Relaxed structures from a DFT study of Mg on Ga's site at the As core of the 30° Shockley partial in GaAs (F-43m)

They can include metastable forms and reference structures, such as a clean host or a free molecule. Learned potentials proposed many of the starting structures, and made any amorphous part.

The defect in the dipole's cell (As288Ga287Mg, charge -3), relaxed in r2SCAN:
576
Lattice="21.4436 -19.6645 0.9696 20.3312 19.6645 -0.8532 0 0 16.0337" pbc="T T T"
As 12.491 9.401 -0.357
Ga 28.728 10.24 -0.283
As 17.197 6.132 -0.185
As 24.154 6.127 -0.151
Ga 19.514 6.943 -0.151
Ga 26.459 6.947 -0.203
As 19.489 9.395 -0.161
As 26.431 9.394 -0.206
Ga 14.823 10.211 -0.231
Ga 21.806 10.211 -0.153
As 14.85 12.674 -0.202
Ga 17.258 3.679 -0.124
Ga 24.217 3.676 -0.099
As 21.807 12.661 -0.114
Ga 17.182 13.486 -0.127
Ga 24.12 13.485 -0.138
As 24.143 15.926 -0.058
As 17.239 15.941 -0.04
Ga 19.572 16.775 -0.009
As 13.015 -0.464 0.06
Ga 12.99 -2.924 0.244
Ga 26.855 -2.857 0.236
As 29.292 -6.935 0.405
Ga 10.743 -6.319 0.43
As 10.77 -3.925 0.421
As 31.638 -3.582 0.396
Ga 31.62 -6.065 0.497
As 8.397 -6.998 0.605
Ga 6.109 -2.88 0.728
Ga 33.995 -2.804 0.865
As 6.223 -0.47 1.029
Ga 3.991 0.385 1.003
As 41.181 -0.427 1.113
Ga 38.908 0.413 1.168
As 4.256 2.852 1.248
As 34.154 -0.362 1.284
Ga 6.641 3.634 1.389
As 6.65 6.116 1.408
Ga 34.488 3.75 1.51
As 34.529 6.191 1.537
Ga 8.989 6.922 1.572
Ga 11.326 10.255 1.619
As 9.671 -0.645 1.652
As 11.43 2.781 1.71
As 32.187 2.999 1.677
As 13.691 6.125 1.723
Ga 29.91 7.003 1.672
As 29.897 9.436 1.692
Ga 13.729 3.659 1.796
As 27.623 6.138 1.792
Ga 16.012 6.942 1.804
As 16 9.402 1.786
As 22.968 9.397 1.847
Ga 18.323 10.214 1.841
Ga 25.28 10.222 1.808
As 25.28 12.668 1.844
As 18.44 2.859 1.904
As 25.38 2.859 1.911
Ga 20.745 3.676 1.916
Ga 27.677 3.685 1.852
As 20.684 6.128 1.861
Ga 22.995 6.946 1.854
As 18.336 12.669 1.879
Ga 20.657 13.49 1.9
As 23.218 -0.419 2.047
As 30.036 -0.405 1.955
Ga 11.827 0.335 2.009
Ga 18.602 0.408 2.043
Ga 25.515 0.406 2.009
As 20.699 15.942 1.986
Ga 23.018 16.782 1.97
As 16.325 -0.419 2.061
As 18.726 -16.788 2.218
Ga 21.047 -15.964 2.195
As 21.044 -3.686 2.184
Ga 16.419 -2.872 2.185
Ga 23.354 -2.87 2.19
As 21.111 -13.505 2.262
Ga 16.503 -12.669 2.314
Ga 23.439 -12.694 2.283
As 16.506 -10.22 2.33
As 23.454 -10.232 2.299
Ga 18.815 -9.406 2.29
As 18.792 -6.954 2.266
As 25.767 -6.96 2.313
Ga 14.169 -6.163 2.32
Ga 21.103 -6.14 2.255
As 14.137 -3.715 2.258
As 28.048 -3.677 2.285
Ga 30.367 -2.818 2.322
Ga 11.893 -9.463 2.441
Ga 25.781 -9.421 2.352
As 11.889 -7.039 2.441
Ga 28.092 -6.135 2.383
Ga 9.605 -3 2.357
Ga 32.163 0.659 2.378
As 30.451 -10.259 2.49
As 32.79 -6.931 2.537
Ga 7.253 -6.143 2.632
As 7.262 -3.71 2.702
Ga 35.131 -6.148 2.76
As 35.183 -3.69 2.848
Ga 37.54 -2.889 2.945
As 2.789 -0.421 2.982
Ga 0.525 0.413 3.037
As 37.773 -0.436 3.159
Mg 7.722 0.242 3.154
Ga 35.497 0.367 3.253
As 7.848 2.83 3.389
As 35.613 2.857 3.465
Ga 10.168 3.614 3.639
As 10.19 6.099 3.601
Ga 33.382 6.999 3.563
Ga 31.083 3.855 3.692
As 31.052 6.268 3.681
Ga 12.501 6.949 3.701
As 12.502 9.422 3.651
Ga 28.741 10.241 3.717
As 14.938 2.854 3.839
As 28.84 2.867 3.844
As 17.193 6.129 3.825
Ga 26.465 6.959 3.802
As 19.489 9.394 3.847
As 26.437 9.405 3.8
Ga 14.829 10.229 3.779
As 14.847 12.691 3.81
As 21.916 2.856 3.933
Ga 17.248 3.673 3.887
Ga 24.216 3.676 3.909
As 24.161 6.13 3.856
Ga 19.51 6.941 3.858
Ga 21.805 10.213 3.855
As 21.81 12.663 3.892
Ga 17.179 13.494 3.888
Ga 24.124 13.49 3.862
As 24.152 15.932 3.939
Ga 15.123 0.402 4.031
Ga 22.054 0.404 4.041
Ga 28.909 0.386 3.98
As 17.229 15.948 3.983
Ga 19.56 16.779 4.008
As 12.855 -0.439 4.099
As 19.762 -0.415 4.061
As 26.625 -0.419 4.057
As 22.187 -16.789 4.191
Ga 17.578 -15.965 4.239
Ga 24.536 -15.978 4.217
As 17.576 -3.686 4.202
As 24.53 -3.692 4.22
Ga 12.953 -2.892 4.244
Ga 19.874 -2.867 4.177
As 17.643 -13.505 4.302
As 24.595 -13.512 4.287
Ga 19.957 -12.687 4.274
As 19.97 -10.229 4.293
Ga 15.351 -9.404 4.344
Ga 22.288 -9.415 4.298
As 15.328 -6.959 4.326
As 22.268 -6.959 4.271
Ga 17.629 -6.137 4.269
Ga 24.587 -6.146 4.3
Ga 26.846 -2.864 4.254
Ga 26.937 -12.711 4.369
As 13.051 -10.233 4.436
As 26.956 -10.238 4.369
As 29.297 -6.935 4.413
Ga 10.714 -6.187 4.428
As 10.688 -3.759 4.403
As 31.654 -3.582 4.402
Ga 29.288 -9.414 4.47
Ga 31.626 -6.066 4.504
As 8.403 -6.988 4.601
Ga 6.111 -2.841 4.776
Ga 34.034 -2.844 4.859
Ga 32.248 0.654 4.862
As 6.13 -0.427 5.034
Ga 3.922 0.403 5.023
As 41.14 -0.421 5.15
Ga 38.858 0.411 5.214
As 4.25 2.864 5.244
As 34.367 -0.43 5.282
Ga 6.644 3.651 5.335
As 6.648 6.126 5.421
Ga 34.51 3.755 5.488
As 34.538 6.194 5.544
As 32.226 2.979 5.64
Ga 8.993 6.917 5.571
Ga 11.326 10.255 5.629
As 9.363 -0.545 5.669
As 11.411 2.797 5.702
As 13.687 6.124 5.731
Ga 29.906 7.02 5.711
As 29.894 9.454 5.714
Ga 13.715 3.655 5.808
Ga 27.669 3.693 5.83
As 27.62 6.147 5.801
Ga 16.008 6.941 5.813
As 16 9.401 5.793
Ga 18.324 10.212 5.849
Ga 25.276 10.219 5.816
As 25.273 12.664 5.849
As 30.237 -0.348 5.949
As 18.434 2.859 5.913
As 25.375 2.861 5.92
Ga 20.742 3.673 5.926
As 20.683 6.127 5.869
Ga 22.994 6.944 5.86
As 22.966 9.395 5.854
As 18.341 12.666 5.885
Ga 20.662 13.489 5.906
Ga 18.576 0.407 6.043
Ga 25.479 0.407 6.046
As 20.707 15.941 5.99
Ga 23.026 16.783 5.967
As 16.289 -0.415 6.056
As 23.192 -0.421 6.072
Ga 11.563 0.337 6.053
As 18.714 -16.789 6.23
Ga 21.038 -15.964 6.203
As 21.039 -3.687 6.198
Ga 16.396 -2.866 6.192
Ga 23.347 -2.872 6.202
As 21.109 -13.504 6.271
Ga 16.509 -12.664 6.32
Ga 23.437 -12.69 6.288
As 16.507 -10.215 6.341
As 23.457 -10.229 6.306
Ga 18.816 -9.404 6.301
As 18.789 -6.952 6.279
As 25.777 -6.952 6.32
Ga 14.156 -6.14 6.328
Ga 21.1 -6.14 6.267
As 14.108 -3.693 6.261
As 28.073 -3.659 6.29
Ga 30.397 -2.782 6.321
Ga 11.879 -9.418 6.444
Ga 25.785 -9.415 6.357
As 11.863 -6.983 6.429
Ga 28.104 -6.123 6.389
Ga 9.519 -2.849 6.401
As 30.452 -10.262 6.5
As 32.787 -6.93 6.55
Ga 7.248 -6.168 6.631
As 7.252 -3.744 6.706
Ga 35.126 -6.146 6.781
As 35.169 -3.686 6.885
Ga 37.521 -2.877 6.968
As 2.768 -0.421 7.001
Ga 7.498 0.304 7.005
Ga 0.518 0.419 7.056
As 37.694 -0.417 7.215
Ga 35.404 0.444 7.341
As 7.789 2.782 7.362
As 35.598 2.902 7.484
Ga 10.154 3.563 7.639
As 10.162 6.063 7.611
Ga 33.376 7 7.565
Ga 31.084 3.736 7.677
As 31.072 6.186 7.677
Ga 12.484 6.925 7.707
As 12.493 9.405 7.659
Ga 28.733 10.257 7.728
As 14.93 2.853 7.845
As 28.812 2.89 7.841
As 17.192 6.13 7.833
Ga 26.46 6.954 7.813
As 26.435 9.404 7.809
Ga 14.825 10.214 7.786
As 14.851 12.676 7.816
Ga 28.996 0.445 7.913
As 21.913 2.855 7.943
Ga 17.24 3.673 7.895
Ga 24.216 3.678 7.919
As 24.155 6.13 7.866
Ga 19.51 6.942 7.867
As 19.491 9.397 7.856
Ga 21.808 10.216 7.863
As 21.815 12.669 7.9
Ga 17.183 13.487 7.892
Ga 24.131 13.499 7.869
As 24.163 15.947 7.947
As 26.698 -0.408 8.031
Ga 15.079 0.397 8.027
As 17.242 15.942 7.981
Ga 19.575 16.775 8.013
As 12.801 -0.422 8.087
As 19.726 -0.416 8.072
Ga 22.022 0.402 8.058
As 22.188 -16.784 8.196
Ga 24.536 -15.965 8.207
As 17.556 -3.683 8.21
As 24.541 -3.686 8.224
Ga 19.858 -2.868 8.185
Ga 17.58 -15.96 8.254
As 17.644 -13.502 8.312
As 24.593 -13.503 8.295
Ga 19.959 -12.687 8.283
As 19.975 -10.229 8.301
Ga 22.293 -9.415 8.306
As 15.312 -6.953 8.332
As 22.275 -6.957 8.277
Ga 17.617 -6.135 8.278
Ga 24.594 -6.143 8.306
Ga 12.921 -2.869 8.252
Ga 26.858 -2.857 8.254
Ga 26.934 -12.699 8.373
As 13.034 -10.218 8.437
As 26.954 -10.23 8.379
Ga 15.341 -9.401 8.351
As 29.294 -6.936 8.423
Ga 10.7 -6.149 8.432
As 10.652 -3.721 8.408
As 31.639 -3.583 8.414
Ga 29.288 -9.414 8.476
Ga 31.621 -6.066 8.515
As 8.398 -6.979 8.611
Ga 6.143 -2.868 8.749
Ga 33.995 -2.805 8.884
As 6.245 -0.418 8.994
Ga 3.981 0.406 8.988
As 41.171 -0.427 9.165
Ga 38.901 0.413 9.207
As 4.235 2.867 9.244
As 34.154 -0.363 9.303
Ga 6.612 3.643 9.333
As 6.647 6.12 9.417
Ga 34.489 3.749 9.525
As 34.531 6.189 9.549
Ga 8.989 6.914 9.579
Ga 11.326 10.25 9.637
As 11.409 2.788 9.716
As 32.188 2.999 9.693
As 13.683 6.122 9.74
Ga 29.912 7.01 9.686
As 29.895 9.446 9.705
As 9.417 -0.554 9.815
Ga 13.712 3.655 9.814
As 27.625 6.144 9.807
Ga 16.006 6.939 9.822
As 15.999 9.4 9.803
Ga 25.275 10.217 9.823
As 18.426 2.856 9.92
As 25.382 2.86 9.926
Ga 20.736 3.67 9.934
Ga 27.678 3.688 9.867
As 20.679 6.124 9.878
Ga 22.99 6.942 9.871
As 22.964 9.394 9.863
Ga 18.324 10.214 9.858
As 18.342 12.671 9.896
As 25.27 12.662 9.858
Ga 20.666 13.493 9.916
As 30.037 -0.405 9.971
Ga 25.518 0.407 10.022
As 20.717 15.947 10.003
Ga 23.044 16.782 9.982
As 16.236 -0.413 10.073
As 23.222 -0.419 10.057
Ga 11.599 0.339 10.101
Ga 18.538 0.403 10.056
As 18.725 -16.788 10.237
Ga 21.046 -15.962 10.211
As 21.044 -3.688 10.196
Ga 16.377 -2.863 10.203
Ga 23.353 -2.871 10.205
As 21.111 -13.504 10.281
Ga 16.504 -12.668 10.328
Ga 23.437 -12.691 10.299
As 16.507 -10.219 10.342
As 23.455 -10.231 10.317
Ga 18.817 -9.407 10.305
As 18.793 -6.955 10.278
As 25.769 -6.959 10.331
Ga 14.143 -6.133 10.337
Ga 21.103 -6.141 10.27
As 14.084 -3.685 10.268
As 28.049 -3.678 10.302
Ga 30.368 -2.819 10.339
Ga 25.781 -9.418 10.368
As 11.841 -6.95 10.445
Ga 28.093 -6.136 10.4
Ga 32.162 0.659 10.396
As 30.45 -10.265 10.508
Ga 11.87 -9.396 10.45
Ga 9.525 -2.855 10.45
As 32.789 -6.935 10.556
Ga 7.244 -6.175 10.639
As 7.257 -3.748 10.71
Ga 35.13 -6.15 10.778
As 35.183 -3.692 10.866
Ga 37.54 -2.892 10.965
As 2.85 -0.419 11.005
Ga 7.558 0.37 11.008
Ga 0.564 0.412 11.069
As 37.765 -0.438 11.188
Ga 35.491 0.366 11.276
As 7.78 2.825 11.367
As 35.614 2.855 11.481
Ga 10.153 3.573 11.64
As 10.162 6.068 11.624
Ga 33.379 7.004 11.564
Ga 31.083 3.856 11.707
As 31.051 6.27 11.695
Ga 12.486 6.924 11.719
As 12.493 9.404 11.67
Ga 28.742 10.233 11.734
As 17.187 6.123 11.842
Ga 26.465 6.957 11.818
As 26.435 9.404 11.816
Ga 14.823 10.218 11.795
As 14.845 12.683 11.826
As 14.923 2.845 11.855
As 21.916 2.855 11.946
As 28.84 2.867 11.858
Ga 17.24 3.666 11.906
Ga 24.216 3.675 11.924
As 24.16 6.128 11.872
Ga 19.506 6.938 11.875
As 19.489 9.394 11.864
Ga 21.807 10.215 11.872
As 21.818 12.668 11.909
Ga 17.179 13.489 11.904
Ga 24.135 13.494 11.882
As 19.759 -0.418 12.049
Ga 22.052 0.403 12.044
Ga 28.908 0.386 11.995
As 17.234 15.945 11.999
As 24.175 15.945 11.964
Ga 19.568 16.776 12.022
As 26.626 -0.419 12.07
Ga 15.056 0.393 12.077
As 22.192 -16.787 12.207
Ga 24.535 -15.973 12.225
As 17.57 -3.689 12.201
As 24.531 -3.692 12.234
Ga 19.869 -2.869 12.184
As 12.756 -0.441 12.162
Ga 17.58 -15.965 12.258
As 17.644 -13.506 12.318
As 24.594 -13.51 12.305
Ga 19.958 -12.688 12.292
As 19.971 -10.23 12.309
Ga 22.289 -9.417 12.316
As 15.324 -6.959 12.324
As 22.27 -6.96 12.286
Ga 17.627 -6.139 12.277
Ga 24.588 -6.147 12.317
Ga 12.93 -2.885 12.288
Ga 26.846 -2.864 12.269
Ga 26.934 -12.707 12.379
As 13.046 -10.225 12.422
As 26.955 -10.236 12.385
Ga 15.35 -9.404 12.352
As 29.296 -6.938 12.431
As 31.652 -3.583 12.419
Ga 29.288 -9.417 12.486
Ga 10.684 -6.141 12.474
Ga 31.625 -6.068 12.521
As 10.639 -3.69 12.471
As 8.394 -6.996 12.619
Ga 6.168 -2.902 12.76
Ga 34.031 -2.845 12.876
Ga 32.242 0.656 12.879
As 6.343 -0.445 12.966
Ga 4.053 0.402 13.016
As 41.156 -0.424 13.165
Ga 38.869 0.412 13.231
As 34.357 -0.43 13.301
As 4.251 2.866 13.259
Ga 6.614 3.661 13.362
As 6.648 6.13 13.43
Ga 34.508 3.757 13.499
As 34.536 6.196 13.548
Ga 8.991 6.915 13.595
Ga 11.325 10.251 13.647
As 11.383 2.774 13.735
As 32.224 2.98 13.656
Ga 29.904 7.014 13.728
As 29.893 9.446 13.732
Ga 13.712 3.635 13.827
Ga 27.668 3.69 13.845
As 13.675 6.107 13.752
As 27.618 6.144 13.817
Ga 16.002 6.931 13.83
As 15.995 9.392 13.809
Ga 25.273 10.208 13.834
As 18.441 2.857 13.926
As 25.374 2.859 13.935
Ga 20.746 3.673 13.94
As 20.683 6.125 13.885
Ga 22.994 6.941 13.876
As 22.963 9.39 13.871
Ga 18.322 10.207 13.865
As 18.341 12.663 13.901
As 25.263 12.651 13.874
Ga 20.664 13.488 13.923
As 16.334 -0.425 14.038
As 30.233 -0.348 13.966
Ga 18.61 0.406 14.038
As 20.713 15.942 14.005
Ga 23.036 16.78 13.991
As 23.193 -0.422 14.078
Ga 25.479 0.405 14.058
As 18.72 -16.787 14.248
Ga 21.047 -15.965 14.225
As 21.04 -3.688 14.205
Ga 16.414 -2.877 14.202
Ga 23.348 -2.872 14.215
Ga 11.637 0.351 14.22
As 21.11 -13.506 14.29
Ga 16.508 -12.665 14.333
Ga 23.438 -12.693 14.311
As 16.507 -10.217 14.35
As 23.456 -10.231 14.325
Ga 18.816 -9.405 14.314
As 18.79 -6.954 14.287
As 25.776 -6.954 14.337
Ga 14.167 -6.165 14.338
Ga 21.1 -6.141 14.28
As 14.13 -3.719 14.264
As 28.071 -3.659 14.306
Ga 30.395 -2.782 14.337
Ga 11.886 -9.451 14.44
Ga 25.784 -9.417 14.376
As 11.878 -7.023 14.418
Ga 28.103 -6.123 14.405
As 30.45 -10.265 14.519
As 32.786 -6.934 14.566
Ga 9.544 -3.032 14.586
Ga 7.241 -6.207 14.652
As 7.235 -3.783 14.741
Ga 35.126 -6.148 14.797
As 35.168 -3.688 14.899
Ga 37.52 -2.878 14.98
As 2.848 -0.422 14.991
Ga 0.574 0.413 15.046
Ga 7.328 0.364 15.089
As 9.552 -0.647 15.199
As 37.69 -0.417 15.223
Ga 35.401 0.448 15.353
As 7.763 2.809 15.385
As 35.596 2.907 15.499
As 10.156 6.059 15.637
Ga 33.379 6.984 15.576
Ga 10.156 3.559 15.681
Ga 31.082 3.733 15.694
As 31.071 6.182 15.694
Ga 12.481 6.92 15.73
Ga 28.991 0.444 15.93
As 14.952 2.851 15.863
As 28.81 2.888 15.858
As 26.692 -0.408 16.048
Ga 15.242 0.408 16.039
As 21.917 2.854 15.958
As 19.748 -0.417 16.077
Ga 22.037 0.401 16.069
As 22.201 -16.788 16.216
As 17.575 -3.691 16.219
As 24.538 -3.686 16.24
Ga 19.872 -2.869 16.197
Ga 17.58 -15.958 16.27
Ga 24.549 -15.979 16.251
As 17.641 -13.5 16.328
As 24.598 -13.514 16.314
Ga 19.957 -12.686 16.3
As 19.972 -10.227 16.317
Ga 22.291 -9.414 16.323
As 15.326 -6.969 16.342
As 22.272 -6.956 16.294
Ga 17.627 -6.143 16.29
Ga 24.592 -6.143 16.323
Ga 26.936 -12.708 16.399
As 13.041 -10.241 16.441
As 26.955 -10.236 16.395
Ga 15.346 -9.416 16.365
Ga 29.286 -9.413 16.494
